Relaxed surfaces of Tm5Zn2Te2 (Cmce)

Miller indices refer to the conventional cell with roughly a = 15.2 Å, b = 7.8 Å, c = 7.8 Å. A slab's termination, or an adsorbate's site, needn't be the most stable one. Unless it was free, the lattice is the bulk crystal's, which may come from another functional.

A (100) slab (4 Te, 10 Tm and 4 Zn atoms), relaxed in RPBE:
18
Lattice="7.8804 0 0 0 7.8521 0 0 0 21.6593" pbc="T T F"
Te 3.94 0 7.625
Te 0 3.926 7.625
Tm 6.53 1.343 8.933
Tm 2.59 2.584 8.933
Tm 5.29 5.269 8.933
Tm 1.35 6.51 8.933
Tm 3.94 0 10.83
Zn 0.977 0.974 10.83
Zn 4.917 2.952 10.83
Tm 0 3.926 10.83
Zn 2.963 4.9 10.83
Zn 6.904 6.878 10.83
Tm 6.53 1.343 12.726
Tm 2.59 2.584 12.726
Tm 5.29 5.269 12.726
Tm 1.35 6.51 12.726
Te 3.94 0 14.034
Te 0 3.926 14.034

A (100) slab with N added as an adsorbate (1 N, 4 Te, 10 Tm and 4 Zn atoms), relaxed in RPBE with the first 12 atoms held:
19
Lattice="0 7.8521 0 -7.8804 0 0 0 0 21.6593" pbc="T T F"
Te -3.94 0 6.375
Te 0 3.926 6.375
Tm -1.35 1.343 7.683
Tm -5.29 2.584 7.683
Tm -2.59 5.269 7.683
Tm -6.53 6.51 7.683
Tm -3.94 0 9.58
Zn -6.904 0.974 9.58
Zn -2.963 2.952 9.58
Tm 0 3.926 9.58
Zn -4.917 4.9 9.58
Zn -0.977 6.878 9.58
Tm -5.271 2.602 11.417
Tm -1.357 1.234 11.592
Tm -6.645 6.503 11.593
Tm -2.368 5.487 11.785
N -0.848 7.005 11.764
Te -4.117 0.067 12.88
Te -7.808 3.747 12.883

A (100) slab (4 Te, 10 Tm and 4 Zn atoms), relaxed in RPBE with the first 12 atoms held:
18
Lattice="0 7.8521 0 -7.8804 0 0 0 0 21.6593" pbc="T T F"
Te -3.94 0 6.375
Te 0 3.926 6.375
Tm -1.35 1.343 7.683
Tm -5.29 2.584 7.683
Tm -2.59 5.269 7.683
Tm -6.53 6.51 7.683
Tm -3.94 0 9.58
Zn -6.904 0.974 9.58
Zn -2.963 2.952 9.58
Tm 0 3.926 9.58
Zn -4.917 4.9 9.58
Zn -0.977 6.878 9.58
Tm -1.35 1.341 11.478
Tm -5.29 2.584 11.477
Tm -2.589 5.27 11.478
Tm -6.532 6.509 11.478
Te -3.942 0 12.785
Te 0 3.924 12.785

A (100) slab (8 Te, 20 Tm and 8 Zn atoms, net moment 3.4 μB), relaxed in r2SCAN+rVV10:
36
Lattice="7.6935 0 0 0 7.7219 0 0 0 29.0619" pbc="T T F"
Te 0 0 7.637
Te 3.847 3.861 7.637
Tm 2.533 1.317 8.885
Tm 6.38 2.544 8.885
Tm 1.314 5.178 8.885
Tm 5.16 6.405 8.885
Tm 0 0 10.774
Zn 4.804 0.965 10.769
Zn 0.958 2.896 10.769
Tm 3.847 3.861 10.774
Zn 6.736 4.826 10.769
Zn 2.889 6.757 10.769
Tm 2.57 1.286 12.643
Tm 6.416 2.575 12.643
Tm 1.277 5.147 12.643
Tm 5.124 6.436 12.643
Te 0 0 13.885
Te 3.847 3.861 13.885
Te 3.847 0 15.177
Te 0 3.861 15.177
Tm 1.277 1.286 16.419
Tm 5.124 2.575 16.419
Tm 2.57 5.147 16.419
Tm 6.416 6.436 16.419
Tm 3.847 0 18.288
Zn 6.736 0.965 18.293
Zn 2.889 2.896 18.293
Tm 0 3.861 18.288
Zn 4.804 4.826 18.293
Zn 0.958 6.757 18.293
Tm 1.314 1.317 20.177
Tm 5.16 2.544 20.177
Tm 2.533 5.178 20.177
Tm 6.38 6.405 20.177
Te 3.847 0 21.425
Te 0 3.861 21.425
